Relaxed point defects in AgInTeSe (I212121)

Each is one defect in a periodic cell, named by the atoms that it adds and removes. Nearby atoms may have rearranged, and its site needn't be the most stable one. Unless it was free, the lattice is the bulk crystal's, which may come from another functional.

One Se vacancy (Ag12In12Se11Te12, charge +2), relaxed in r2SCAN+rVV10:
47
Lattice="-3.1193 -9.5545 -6.1212 3.1193 -9.5545 6.1212 -12.4774 0 0" pbc="T T T"
Ag -9.298 -8.006 -4.785
Ag -2.883 -7.997 -4.798
In -12.41 -11.238 -4.68
In -6.237 -11.174 -4.631
Te -4.596 -9.466 -3.156
Te -10.934 -9.501 -3.089
Te -1.587 -6.303 -3.078
Te -7.893 -12.785 -3.041
Te -1.722 -12.559 -2.975
Te -7.918 -6.376 -3.036
In -13.122 -14.779 -1.893
Ag -8.916 -10.657 -1.761
In -6.208 -14.366 -1.503
In -6.17 -7.888 -1.498
In -12.548 -7.98 -1.4
Ag -9.489 -4.751 -1.421
Ag -3.413 -11.065 -1.305
Ag -3.09 -4.743 -1.338
Se -7.76 -15.996 -0.127
Se -1.747 -9.432 -0.057
Se -7.809 -3.174 -0.068
Se -4.674 -12.912 0.003
Se -7.611 -9.438 0.045
Se -10.915 -6.476 -0.002
Se -4.678 -6.36 -0.004
Se -10.915 -0.233 -0.006
Se -4.679 -0.148 -0.004
Se -1.595 -16.005 0.122
Se -1.546 -3.178 0.068
Ag -5.944 -11.063 1.301
Ag -6.272 -4.749 1.33
In -9.282 -7.982 1.395
Ag 0.141 -4.748 1.417
In -3.139 -14.371 1.508
In -3.178 -7.879 1.493
Ag -0.43 -10.651 1.737
In -8.703 -14.782 1.897
Te -1.457 -12.772 3.033
Te -7.629 -12.56 2.974
Te -1.434 -6.369 3.036
Te -10.896 -9.507 3.082
Te -4.756 -9.457 3.146
Te -7.77 -6.306 3.073
In -3.127 -11.17 4.624
In -9.425 -11.247 4.676
Ag -6.464 -7.993 4.792
Ag -0.058 -8.012 4.772

One Se vacancy (Ag12In12Se11Te12, charge -2), loosely relaxed in r2SCAN+rVV10:
47
Lattice="-3.1193 -9.5545 -6.1212 3.1193 -9.5545 6.1212 -12.4774 0 0" pbc="T T T"
In -12.506 -11.082 -4.72
Ag -3.17 -7.732 -4.715
In -6.296 -11.106 -4.587
Ag -9.479 -8.079 -4.626
Te -1.739 -12.739 -3.327
Te -13.911 -6.192 -3.212
Te -4.586 -9.497 -3.057
Te -7.879 -6.389 -3.047
Te -7.908 -12.714 -2.884
Te -10.817 -9.8 -2.856
In -12.503 -7.947 -1.558
Ag -3.133 -4.824 -1.497
In -6.23 -14.412 -1.4
Ag -3.016 -11.149 -1.41
In -6.275 -7.994 -1.408
In -12.48 -13.715 -1.211
Ag -9.234 -4.823 -1.184
Ag -9.897 -11.914 -0.963
Se -1.59 -15.798 -0.166
Se -10.914 -19.001 -0.002
Se -4.676 -12.796 -0.001
Se -7.902 -9.524 -0.04
Se -1.453 -9.521 0.034
Se -10.916 -6.506 -0.006
Se -4.678 -6.429 -0.002
Se -7.661 -3.037 0.036
Se -1.691 -3.035 -0.043
Se -4.68 -0.015 0
Se -7.767 -15.791 0.162
Ag -11.906 -11.947 0.962
In -9.351 -13.708 1.202
Ag -0.124 -4.827 1.174
In -3.122 -14.418 1.396
Ag -6.334 -11.147 1.405
In -3.079 -7.991 1.403
In -9.334 -7.949 1.548
Ag -6.222 -4.825 1.495
Te -11.019 -9.804 2.848
Te -1.446 -12.715 2.877
Te -1.475 -6.388 3.045
Te -4.762 -9.498 3.054
Te -7.921 -6.198 3.204
Te -7.616 -12.733 3.318
In -3.054 -11.11 4.582
Ag 0.119 -8.088 4.623
In -9.324 -11.077 4.714
Ag -6.179 -7.731 4.71

One Se vacancy (Ag12In12Se11Te12, charge -1, atomic moments summing to 0.7 μB), relaxed in r2SCAN+rVV10:
47
Lattice="-3.1193 -9.5545 -6.1212 3.1193 -9.5545 6.1212 -12.4774 0 0" pbc="T T T"
Ag -3.17 -7.808 -4.75
In -12.481 -11.099 -4.686
In -6.31 -11.102 -4.563
Ag -9.441 -8.068 -4.61
Te -1.662 -12.737 -3.176
Te -13.975 -6.239 -3.202
Te -7.864 -6.363 -3.058
Te -4.598 -9.5 -3.043
Te -7.944 -12.71 -2.87
Te -10.796 -9.787 -2.833
In -12.486 -7.931 -1.53
Ag -3.121 -4.782 -1.462
In -6.243 -14.395 -1.394
Ag -3.041 -11.112 -1.373
In -6.276 -7.972 -1.403
Ag -9.278 -4.769 -1.265
In -12.38 -13.845 -1.201
Ag -9.939 -11.938 -0.973
Se -1.545 -15.79 -0.162
Se -10.919 -19.082 -0.002
Se -4.676 -12.793 -0.001
Se -7.917 -9.501 -0.047
Se -1.445 -9.496 0.042
Se -10.918 -6.442 -0.003
Se -4.681 -6.399 -0.006
Se -7.695 -3.043 -0.017
Se -1.66 -3.047 0.007
Se -4.678 -0.022 -0.002
Se -7.808 -15.789 0.158
Ag -11.864 -11.961 0.97
In -9.445 -13.844 1.201
Ag -0.073 -4.763 1.262
In -3.105 -14.395 1.392
Ag -6.31 -11.112 1.366
In -3.082 -7.962 1.395
In -9.351 -7.927 1.524
Ag -6.24 -4.781 1.451
Te 1.436 -9.788 2.825
Te -1.408 -12.703 2.859
Te -4.756 -9.495 3.037
Te -1.484 -6.363 3.053
Te -7.687 -12.736 3.175
Te -7.854 -6.241 3.195
In -3.043 -11.101 4.555
Ag 0.09 -8.07 4.609
In -9.356 -11.1 4.678
Ag -6.184 -7.808 4.749

One Te vacancy (Ag12In12Se12Te11, charge +2), relaxed in r2SCAN+rVV10:
47
Lattice="-3.1193 -9.5545 -6.1212 3.1193 -9.5545 6.1212 -12.4774 0 0" pbc="T T T"
Ag -3.178 -8.102 -4.909
In -6.209 -11.213 -4.682
Te -14.051 -6.543 -3.223
Te -7.938 -12.703 -3.097
Te -4.67 -9.528 -3.102
Te -7.996 -6.302 -3
Te -1.611 -12.539 -2.852
In -6.267 -14.293 -1.532
In -6.294 -7.925 -1.513
Ag -3.005 -4.887 -1.491
In -12.474 -14.34 -1.442
Ag -9.328 -4.466 -1.31
Ag -3.321 -10.96 -1.216
Ag -9.033 -11.427 -0.968
In -12.776 -7.484 -1.009
Se -7.761 -15.881 -0.053
Se -4.597 -6.508 -0.094
Se -10.937 -0.192 -0.101
Se -1.563 -15.867 0.012
Se -4.657 -12.867 -0.025
Se -7.831 -9.394 0.017
Se -10.779 -6.307 0.043
Se -1.545 -3.182 -0.045
Se -4.672 -0.182 -0.041
Se -10.919 -12.852 0.072
Se -1.542 -9.453 0.069
Se -7.547 -3.177 0.118
Ag -5.774 -17.232 0.97
In -9.743 -2.209 0.956
Ag -6.233 -11.154 1.197
Ag 0.038 -11.137 1.39
Ag -6.057 -5.01 1.428
Ag 0.168 -4.587 1.44
In -9.27 -14.367 1.462
In -3.135 -14.378 1.5
In -9.38 -7.97 1.566
In -3.178 -7.973 1.554
Te -1.446 -12.795 3.033
Te -7.748 -12.656 3.011
Te -4.828 -9.611 3.046
Te -1.482 -6.282 2.976
Te 1.334 -9.435 3.105
Te -7.723 -6.381 3.116
In -3.109 -11.173 4.547
In -9.517 -11.134 4.537
Ag -6.245 -7.995 4.788
Ag -0.202 -7.828 4.856

One Te vacancy (Ag12In12Se12Te11, charge -2), relaxed in r2SCAN+rVV10:
47
Lattice="-3.1193 -9.5545 -6.1212 3.1193 -9.5545 6.1212 -12.4774 0 0" pbc="T T T"
Se -14.043 -9.662 -6.043
In -11.827 -10.679 -4.677
Ag -3.016 -7.832 -4.739
In -6.285 -11.135 -4.643
Ag -9.925 -8.708 -4.248
Te -13.778 -12.434 -3.167
Te -8.052 -6.639 -3.218
Te -4.602 -9.525 -3.077
Te -8.064 -12.508 -2.933
Te -13.78 -6.623 -2.916
Ag -9.896 -10.438 -1.836
In -12.514 -14.236 -1.493
In -11.816 -8.457 -1.517
In -6.293 -7.972 -1.458
Ag -9.401 -4.9 -1.47
In -6.422 -14.281 -1.414
Ag -3.034 -11.152 -1.398
Ag -2.997 -4.96 -1.442
Se -1.578 -15.857 -0.057
Se -10.817 -12.775 -0.107
Se -7.805 -3.196 -0.149
Se -4.702 -12.795 -0.04
Se -7.915 -9.49 -0.046
Se -1.489 -9.473 -0.018
Se -4.707 -6.447 0.004
Se -1.622 -3.124 0.001
Se -4.809 -0.086 0.049
Se -10.942 -6.401 0.088
Se -7.738 -15.929 0.155
Ag 0.012 -11.234 1.321
In -3.254 -14.446 1.414
Ag -6.255 -11.07 1.37
In -3.034 -7.963 1.41
Ag -6.225 -4.676 1.376
In -9.428 -14.377 1.483
In -9.36 -7.892 1.508
Ag 0.164 -4.546 1.466
Te -1.477 -12.928 2.987
Te -1.56 -6.179 3.033
Te -7.779 -12.71 3.052
Te 1.436 -9.55 3.057
Te -4.682 -9.52 3.076
Te -7.688 -6.348 3.114
In -3.073 -11.268 4.591
In -9.37 -11.092 4.712
Ag -0.17 -7.944 4.717
Ag -6.255 -7.979 4.859

One Te vacancy (Ag12In12Se12Te11, charge +1, atomic moments summing to 0.6 μB), loosely relaxed in r2SCAN+rVV10:
47
Lattice="-3.1193 -9.5545 -6.1212 3.1193 -9.5545 6.1212 -12.4774 0 0" pbc="T T T"
Ag -3.267 -8.067 -4.947
In -6.218 -11.197 -4.707
Te -13.908 -6.736 -3.33
Te -7.909 -12.726 -3.116
Te -4.671 -9.542 -3.104
Te -7.977 -6.281 -2.991
Te -1.623 -12.531 -2.845
In -12.453 -14.315 -1.472
In -6.239 -14.3 -1.517
In -6.275 -7.922 -1.51
Ag -2.847 -5.082 -1.527
Ag -9.22 -4.372 -1.315
Ag -3.304 -10.933 -1.185
Ag -8.992 -11.407 -1.011
In -0.691 -6.955 -0.593
Se -7.777 -15.859 -0.067
Se -4.587 -6.537 -0.062
Se -1.557 -3.163 -0.088
Se -4.64 -0.114 -0.058
Se -1.59 -15.822 -0.036
Se -10.914 -12.799 0.031
Se -4.656 -12.847 -0.006
Se -7.816 -9.378 0.019
Se -1.551 -9.418 0.043
Se -10.679 -6.247 -0.041
Se -10.977 -0.235 -0.021
Se -7.472 -3.123 0.205
In -9.883 -2.435 0.822
Ag -5.814 -17.202 0.986
Ag -6.261 -11.152 1.213
Ag -0.066 -11.164 1.36
Ag -6.086 -5.06 1.449
Ag 0.19 -4.594 1.407
In -9.348 -14.375 1.451
In -3.121 -14.356 1.506
In -9.39 -7.888 1.509
In -3.212 -8.095 1.572
Te -1.523 -6.301 2.94
Te -7.771 -12.68 3
Te 1.358 -9.458 3.001
Te -1.375 -12.875 3.095
Te -4.84 -9.684 3.128
Te -7.701 -6.442 3.181
In -9.503 -11.089 4.516
In -3.035 -11.21 4.585
Ag -0.113 -7.836 4.745
Ag -6.255 -8.075 4.889

One Te vacancy (Ag12In12Se12Te11, charge -1, atomic moments summing to 0.7 μB), relaxed in r2SCAN+rVV10:
47
Lattice="-3.1193 -9.5545 -6.1212 3.1193 -9.5545 6.1212 -12.4774 0 0" pbc="T T T"
Se -13.924 -9.644 -6.009
Se -7.989 -9.61 -6.017
Ag -3.012 -7.872 -4.746
In -6.299 -11.129 -4.629
In -11.879 -10.805 -4.535
Ag -9.925 -8.712 -4.193
Te -13.822 -12.518 -3.154
Te -8.064 -6.597 -3.175
Te -4.609 -9.522 -3.069
Te -13.828 -6.548 -2.952
Te -8.053 -12.541 -2.931
Ag -9.93 -10.444 -1.933
In -11.879 -8.325 -1.648
In -12.496 -14.282 -1.465
In -6.321 -7.993 -1.451
In -6.398 -14.307 -1.411
Ag -3.061 -11.171 -1.408
Ag -9.385 -4.854 -1.408
Ag -3.043 -4.919 -1.431
Se -10.831 -12.752 -0.118
Se -7.997 -9.528 -0.09
Se -1.417 -9.483 -0.115
Se -7.775 -3.153 -0.087
Se -1.578 -15.875 -0.033
Se -4.7 -12.808 -0.033
Se -4.699 -6.479 -0.007
Se -1.626 -3.097 -0.001
Se -10.942 -6.437 0.053
Se -7.738 -15.932 0.17
Ag 0.027 -11.187 1.337
Ag -6.28 -11.068 1.33
In -3.242 -14.442 1.431
In -2.972 -7.975 1.361
Ag -6.185 -4.704 1.366
Ag 0.126 -4.583 1.41
In -9.395 -14.322 1.467
In -9.386 -7.93 1.521
Te -1.48 -12.884 2.99
Te -4.666 -9.518 3.003
Te -1.539 -6.206 3.026
Te -7.748 -12.691 3.072
Te 1.449 -9.559 3.133
Te -7.694 -6.364 3.085
In -3.083 -11.223 4.585
In -9.309 -11.084 4.767
Ag -6.201 -7.963 4.806
Ag -0.192 -7.95 4.752

One In vacancy (Ag12In11Se12Te12, charge -3), loosely relaxed in r2SCAN+rVV10:
47
Lattice="-3.1193 -9.5545 -6.1212 3.1193 -9.5545 6.1212 -12.4774 0 0" pbc="T T T"
Ag -9.288 -7.96 -4.89
In -12.478 -11.182 -4.652
In -6.258 -11.142 -4.659
Ag -3.079 -7.934 -4.686
Te -1.675 -12.755 -3.059
Te -10.837 -9.517 -3.127
Te -7.866 -6.378 -3.093
Te -7.856 -12.736 -3.015
Te -4.643 -9.551 -3.026
Te -1.612 -6.322 -2.962
In -12.487 -14.358 -1.476
In -6.071 -14.387 -1.547
Ag -9.404 -11.115 -1.359
In -12.546 -8.103 -1.386
In -6.178 -7.835 -1.368
Ag -9.413 -4.777 -1.392
Ag -2.994 -11.031 -1.267
Ag -3.377 -4.867 -1.201
Se -7.796 -15.837 -0.067
Se -1.578 -15.876 -0.005
Se -10.916 -12.857 0.016
Se -4.671 -12.775 0.011
Se -7.801 -9.467 -0.007
Se -10.929 -6.476 -0.012
Se -7.797 -3.163 0.021
Se -1.568 -3.145 0.007
Se -10.912 -0.082 0.001
Se -1.617 -9.353 0.162
Se -4.576 -6.675 0.212
Ag -0.038 -11.098 1.246
Ag -6.056 -4.816 1.233
In -9.321 -14.389 1.476
In -3.1 -14.289 1.466
Ag -6.096 -10.963 1.504
In -9.353 -7.958 1.473
Ag -0.104 -4.914 1.513
Te -1.805 -6.549 2.842
Te -4.432 -9.338 2.877
Te -7.718 -12.673 3.012
Te -1.47 -12.729 3.091
Te 1.453 -9.53 3.083
Te -7.688 -6.351 3.051
In -3.285 -11.108 4.558
Ag -6.138 -8.119 4.622
Ag -0.163 -7.773 4.627
In -9.396 -11.149 4.664
Se -1.538 -9.69 6.026

One In vacancy (Ag12In11Se12Te12, charge -2, atomic moments summing to 0.7 μB), relaxed in r2SCAN+rVV10:
47
Lattice="-3.1193 -9.5545 -6.1212 3.1193 -9.5545 6.1212 -12.4774 0 0" pbc="T T T"
Ag -9.3 -7.97 -4.853
In -12.487 -11.184 -4.651
Ag -3.059 -7.911 -4.673
In -6.231 -11.148 -4.645
Te -1.697 -12.796 -3.074
Te -10.856 -9.53 -3.111
Te -7.877 -6.379 -3.072
Te -7.862 -12.746 -3.042
Te -4.618 -9.545 -3.03
Te -1.602 -6.285 -2.959
In -6.122 -14.414 -1.555
In -12.483 -14.361 -1.465
Ag -9.388 -11.121 -1.367
In -12.581 -8.107 -1.391
In -6.168 -7.838 -1.379
Ag -9.414 -4.793 -1.352
Ag -2.98 -11.046 -1.29
Ag -3.389 -4.867 -1.202
Se -4.633 -0.107 -0.061
Se -1.583 -15.879 0
Se -7.796 -15.847 -0.04
Se -10.909 -12.845 0.012
Se -4.663 -12.803 -0.034
Se -7.782 -9.47 -0.005
Se -10.951 -6.495 0.002
Se -1.567 -3.172 0.013
Se -7.792 -3.11 -0.024
Se -10.907 -0.067 0.004
Se -1.638 -9.372 0.167
Se -4.583 -6.672 0.213
Ag -0.037 -11.099 1.247
Ag -6.076 -4.79 1.175
Ag -6.047 -10.973 1.44
In -9.299 -14.345 1.482
In -3.118 -14.302 1.47
In -9.343 -7.97 1.483
Ag -0.121 -4.969 1.487
Te -1.863 -6.668 2.841
Te -4.449 -9.256 2.907
Te -7.663 -12.643 3.038
Te -7.687 -6.319 3.021
Te -1.477 -12.727 3.075
Te 1.453 -9.543 3.082
In -3.207 -11.063 4.565
Ag -0.152 -7.785 4.636
In -9.392 -11.147 4.676
Ag -6.192 -8.062 4.657

One interstitial Se atom (Ag12In12Se13Te12, charge -2), loosely relaxed in r2SCAN+rVV10:
49
Lattice="-3.1193 -9.5545 -6.1212 3.1193 -9.5545 6.1212 -12.4774 0 0" pbc="T T T"
In -6.436 -11.454 -4.866
Ag -3.257 -7.942 -4.691
In -12.685 -10.994 -4.58
Ag -9.136 -7.883 -4.606
Te -4.7 -9.789 -3.27
Te -10.91 -9.447 -3.065
Te -1.734 -6.351 -3.018
Te -1.704 -12.696 -2.933
Te -7.697 -6.323 -2.872
Te -7.872 -12.367 -2.495
Ag -2.898 -4.198 -1.875
In -12.546 -14.465 -1.545
In -6.327 -14.37 -1.472
In -6.198 -8.292 -1.498
In -12.564 -7.908 -1.426
Ag -9.441 -4.726 -1.366
Ag -3.299 -11.071 -1.266
Ag -9.91 -11.011 -1.057
Se -1.645 -15.959 -0.089
Se -1.244 -2.998 -0.141
Se -4.68 -19.092 -0.003
Se -10.917 -18.94 -0.008
Se -10.926 -13.145 0.018
Se -4.678 -12.959 0
Se -7.914 -9.596 0.019
Se -1.449 -9.609 -0.028
Se -4.655 -6.936 -0.035
Se -10.922 -6.442 0
Se -4.684 -3.796 0.014
Se -7.713 -15.968 0.081
Se -8.124 -2.994 0.122
Ag 0.541 -10.993 1.075
Ag -6.065 -11.061 1.246
In -9.264 -7.893 1.425
Ag 0.075 -4.712 1.356
In -9.28 -14.477 1.547
In -3.028 -14.366 1.473
In -3.157 -8.283 1.483
Ag -6.482 -4.146 1.898
Te -1.476 -12.382 2.517
Te -7.646 -12.699 2.919
Te -1.658 -6.32 2.865
Te -7.614 -6.334 3.01
Te -10.912 -9.436 3.068
Te -4.655 -9.786 3.248
In -9.146 -11.006 4.571
Ag -0.224 -7.879 4.603
Ag -6.101 -7.943 4.672
In -2.923 -11.455 4.864

One interstitial Se atom (Ag12In12Se13Te12, charge -1, atomic moments summing to 0.7 μB), relaxed in r2SCAN+rVV10:
49
Lattice="-3.1193 -9.5545 -6.1212 3.1193 -9.5545 6.1212 -12.4774 0 0" pbc="T T T"
In -6.383 -11.306 -4.842
Ag -3.209 -7.942 -4.712
In -12.647 -11.035 -4.586
Ag -9.181 -7.865 -4.596
Te -4.667 -9.729 -3.215
Te -10.897 -9.476 -3.062
Te -1.7 -6.369 -3.015
Te -1.695 -12.7 -2.941
Te -7.726 -6.311 -2.886
Te -7.904 -12.449 -2.616
Ag -2.924 -4.318 -1.733
In -12.548 -14.456 -1.534
In -6.313 -14.389 -1.473
In -6.2 -8.211 -1.484
In -12.551 -7.956 -1.419
Ag -9.477 -4.751 -1.373
Ag -3.291 -11.108 -1.272
Ag -9.839 -11.038 -1.072
Se -1.62 -15.959 -0.072
Se -1.266 -3.024 -0.075
Se -10.918 -19.007 -0.007
Se -4.68 -19.013 -0.005
Se -10.924 -13.124 0.014
Se -4.679 -12.963 -0.001
Se -7.872 -9.604 -0.001
Se -1.49 -9.617 -0.01
Se -4.671 -6.811 -0.019
Se -10.92 -6.478 -0.001
Se -4.684 -3.624 0.012
Se -7.736 -15.965 0.064
Se -8.101 -3.017 0.058
Ag 0.475 -11.023 1.087
Ag -6.074 -11.1 1.256
In -9.273 -7.938 1.415
Ag 0.116 -4.74 1.365
In -9.277 -14.463 1.534
In -3.039 -14.383 1.468
In -3.156 -8.208 1.463
Ag -6.46 -4.253 1.765
Te -1.438 -12.465 2.635
Te -7.659 -12.7 2.933
Te -1.63 -6.312 2.873
Te -7.645 -6.351 3.008
Te 1.553 -9.458 3.063
Te -4.686 -9.727 3.196
In -9.192 -11.042 4.578
Ag -0.179 -7.86 4.594
Ag -6.149 -7.943 4.697
In -2.974 -11.309 4.832

One interstitial Te atom (Ag12In12Se12Te13, charge -2), loosely relaxed in r2SCAN+rVV10:
49
Lattice="-3.1193 -9.5545 -6.1212 3.1193 -9.5545 6.1212 -12.4774 0 0" pbc="T T T"
In -6.426 -11.16 -4.689
Ag -3.082 -7.958 -4.66
Ag -9.382 -7.884 -4.657
In -12.542 -11.123 -4.622
Te -1.724 -12.862 -3.205
Te -4.708 -9.613 -3.111
Te -8.204 -12.495 -3.035
Te -10.974 -9.52 -3.032
Te -7.839 -6.244 -3.019
Te -1.787 -6.327 -2.835
In -12.514 -14.301 -1.497
Ag -3.382 -11.417 -1.481
In -6.356 -8.047 -1.516
Ag -9.466 -4.488 -1.483
In -12.666 -8.045 -1.329
Ag -9.637 -11.019 -1.142
Ag -3.299 -4.755 -1.071
In -5.531 -15.515 -0.863
Se -10.505 -6.739 -0.496
Se -1.784 -9.763 -0.161
Se -4.868 -6.592 0.024
Se -1.524 -3.088 0.047
Se -7.872 -3.016 -0.044
Se -11.003 -0.103 0.016
Se -1.488 -15.817 0.06
Se -4.734 -13.001 0.063
Se -11.096 -12.804 0.111
Se -7.774 -9.594 0.066
Se -8.069 -15.922 0.162
Ag -11.785 -4.681 0.592
Ag -5.956 -11.098 1.337
Ag -6.281 -4.676 1.274
Ag -0.064 -10.955 1.428
In -3.064 -7.964 1.407
In -3.011 -14.234 1.534
In -9.322 -8.002 1.469
In -9.531 -14.381 1.552
Te -0.661 -6.775 2.04
Te -2.905 -4.899 2.678
Te -7.818 -12.605 2.879
Te -7.736 -6.312 3.015
Te -4.738 -9.41 3.119
Te -1.435 -12.658 3.198
Te 1.468 -9.438 3.166
In -9.428 -11.165 4.625
In -3.139 -11.043 4.691
Ag -0.188 -7.547 4.711
Ag -6.42 -7.935 4.817
Se -1.564 -9.502 6.075

One interstitial Te atom (Ag12In12Se12Te13, charge -1, atomic moments summing to 0.7 μB), loosely relaxed in r2SCAN+rVV10:
49
Lattice="-3.1193 -9.5545 -6.1212 3.1193 -9.5545 6.1212 -12.4774 0 0" pbc="T T T"
In -12.514 -11.139 -4.666
In -6.381 -11.107 -4.694
Ag -3.078 -7.946 -4.689
Ag -9.357 -7.826 -4.674
Te -1.704 -12.841 -3.205
Te -8.243 -12.436 -3.128
Te -10.898 -9.555 -3.091
Te -4.678 -9.59 -3.099
Te -7.845 -6.25 -2.977
Te -1.758 -6.315 -2.889
In -12.535 -14.329 -1.498
Ag -3.372 -11.421 -1.491
In -12.647 -8.115 -1.489
In -6.341 -8.052 -1.49
Ag -9.55 -4.564 -1.408
Ag -9.655 -11.054 -1.128
Ag -3.282 -4.757 -1.114
In -5.597 -15.299 -0.849
Se -10.608 -6.78 -0.444
Se -1.72 -9.763 -0.193
Se -7.879 -3.039 -0.105
Se -4.817 -6.58 0.019
Se -10.99 -0.102 0.007
Se -8.039 -15.948 0.106
Se -1.537 -15.838 0.063
Se -11.074 -12.858 0.109
Se -7.793 -9.604 0.057
Se -1.536 -3.095 0.065
Se -4.668 -12.974 0.151
Ag -11.841 -4.731 0.674
Ag -6.298 -4.694 1.235
Ag -6.022 -11.099 1.365
Ag 0.026 -10.939 1.393
In -3.014 -7.996 1.358
In -9.456 -14.373 1.55
In -9.339 -8.028 1.485
In -2.964 -14.261 1.625
Te -0.7 -6.765 2.213
Te -2.966 -4.843 2.729
Te -7.805 -12.614 2.928
Te -7.744 -6.308 2.994
Te -4.708 -9.405 3.072
Te -1.38 -12.618 3.185
Te 1.443 -9.416 3.217
In -9.445 -11.16 4.64
In -3.149 -11.053 4.651
Ag -6.424 -7.968 4.745
Ag -0.327 -7.55 4.817
Se -1.609 -9.494 6.079

One interstitial Ag atom (Ag13In12Se12Te12, charge +1), relaxed in r2SCAN+rVV10:
49
Lattice="-3.1193 -9.5545 -6.1212 3.1193 -9.5545 6.1212 -12.4774 0 0" pbc="T T T"
Ag -9.325 -7.892 -4.773
Ag -3.056 -7.911 -4.8
In -12.458 -11.195 -4.657
In -6.22 -11.016 -4.672
Te -1.673 -12.766 -3.105
Te -10.844 -9.53 -3.117
Te -4.556 -9.497 -3.074
Te -7.862 -12.595 -2.964
Te -1.64 -6.358 -3.024
Te -7.906 -6.305 -3.038
In -12.49 -14.348 -1.53
In -12.471 -7.978 -1.483
In -6.335 -8.019 -1.546
In -6.248 -14.335 -1.382
Ag -3.132 -11.154 -1.392
Ag -9.419 -4.75 -1.277
Ag -3.194 -4.786 -1.338
Ag -9.572 -11.039 -1.225
Se -1.587 -2.995 -0.082
Se -7.838 -15.869 -0.009
Se -1.543 -15.838 -0.006
Se -10.934 -12.888 -0.005
Se -4.639 -12.826 -0.002
Se -7.823 -9.499 0.004
Se -1.522 -9.548 -0.032
Se -4.664 -6.611 -0.024
Se -10.983 -6.433 0.02
Se -7.751 -3.172 0.041
Se -10.907 -0.104 0.02
Se -4.738 -0.064 -0.014
Ag 0.072 -11.156 1.326
Ag -6.188 -11.137 1.314
Ag -0.146 -4.765 1.338
In -9.344 -7.902 1.442
Ag -6.026 -4.749 1.361
In -9.359 -14.351 1.493
In -3.088 -14.336 1.487
In -3.098 -8.134 1.482
Ag -3.122 -4.784 1.534
Te -7.678 -12.747 3.022
Te -1.463 -12.711 3.048
Te 1.506 -9.522 3.019
Te -7.675 -6.324 3.002
Te -4.802 -9.576 3.113
Te -1.479 -6.473 3.132
In -3.149 -11.193 4.65
In -9.278 -11.092 4.555
Ag -6.334 -7.943 4.772
Ag 0.111 -8.064 4.89

One interstitial In atom (Ag12In13Se12Te12, charge +3), loosely relaxed in r2SCAN+rVV10:
49
Lattice="-3.1193 -9.5545 -6.1212 3.1193 -9.5545 6.1212 -12.4774 0 0" pbc="T T T"
Ag -3.106 -7.971 -4.877
Ag -9.237 -7.863 -4.849
In -12.501 -11.156 -4.668
In -6.166 -11.122 -4.711
Te -1.696 -12.838 -3.196
Te -10.77 -9.534 -3.237
Te -4.593 -9.514 -3.086
Te -1.726 -6.419 -3.052
Te -7.819 -12.687 -2.992
Te -7.923 -6.322 -2.996
In -12.397 -7.978 -1.637
Ag -3.102 -11.183 -1.514
In -6.305 -8.001 -1.5
In -12.589 -14.251 -1.409
Ag -9.515 -11.107 -1.391
Ag -9.515 -4.804 -1.3
Ag -3.105 -4.823 -1.244
In -6.13 -14.014 -1.145
Se -1.286 -9.741 -0.214
Se -7.857 -3.128 -0.058
Se -1.625 -15.873 -0.031
Se -7.768 -15.769 -0.03
Se -10.908 -12.848 -0.021
Se -7.817 -9.562 -0.048
Se -11.017 -6.499 0.013
Se -1.516 -3.1 -0.009
Se -4.656 -0.086 -0.004
Se -4.606 -6.615 0.094
Se -4.472 -12.66 0.197
In -2.875 -8.36 1.173
In -9.445 -8.096 1.344
Ag -6.3 -11.133 1.399
Ag -0.172 -4.916 1.355
In -9.44 -14.356 1.521
Ag 0.154 -11.208 1.466
Ag -6.4 -4.602 1.465
In -3.03 -14.392 1.596
In -4.803 -6.345 2.945
Te -4.642 -9.608 2.999
Te -7.902 -6.392 3.022
Te -1.827 -6.357 3.047
Te -7.764 -12.753 3.053
Te -1.401 -12.766 3.13
Te 1.409 -9.445 3.128
In -9.384 -11.103 4.597
Ag -6.247 -8.01 4.641
In -3.052 -11.214 4.715
Ag -0.203 -7.823 4.734
Se -7.752 -9.606 6.053

One interstitial In atom (Ag12In13Se12Te12, charge +1), relaxed in r2SCAN+rVV10:
49
Lattice="-3.1193 -9.5545 -6.1212 3.1193 -9.5545 6.1212 -12.4774 0 0" pbc="T T T"
Se -13.979 -9.545 -6.066
Ag -3.164 -7.978 -4.751
Ag -9.252 -7.949 -4.762
In -12.515 -11.124 -4.585
In -6.263 -11.124 -4.609
Te -10.867 -9.476 -3.08
Te -1.694 -6.359 -3.057
Te -1.683 -12.72 -3.02
Te -4.623 -9.549 -3.019
Te -7.896 -6.346 -2.978
Te -7.925 -12.561 -2.832
Ag -2.505 -3.975 -2.083
In -6.282 -14.341 -1.46
In -12.495 -7.907 -1.46
In -12.6 -14.381 -1.443
In -6.362 -8.076 -1.444
Ag -3.206 -11.164 -1.302
Ag -9.431 -4.728 -1.334
Ag -9.659 -11.027 -1.19
Se -1.566 -9.477 -0.065
In -4.517 -4.048 -0.133
Se -1.626 -15.918 0.031
Se -10.947 -12.949 -0.003
Se -4.684 -12.892 0.012
Se -10.917 -6.443 0.007
Se -7.864 -3.098 0.033
Se -1.384 -2.958 0.039
Se -4.69 -0.099 -0.007
Se -7.752 -15.859 0.062
Se -7.884 -9.569 0.07
Se -4.978 -6.713 0.289
Ag 0.277 -10.964 1.11
Ag -6.172 -11.169 1.32
Ag 0.04 -4.78 1.353
In -9.333 -14.358 1.498
In -3.134 -14.394 1.497
In -3.087 -8.054 1.5
In -9.392 -7.971 1.478
Ag -6.543 -4.549 1.798
Te -1.546 -12.456 2.718
Te -7.72 -12.697 3.043
Te -1.537 -6.326 3.012
Te -4.792 -9.573 3.09
Te 1.442 -9.507 3.112
Te -7.815 -6.462 3.194
In -9.236 -10.989 4.628
In -3.157 -11.143 4.651
Ag -6.144 -7.933 4.827
Ag -0.131 -7.905 4.769
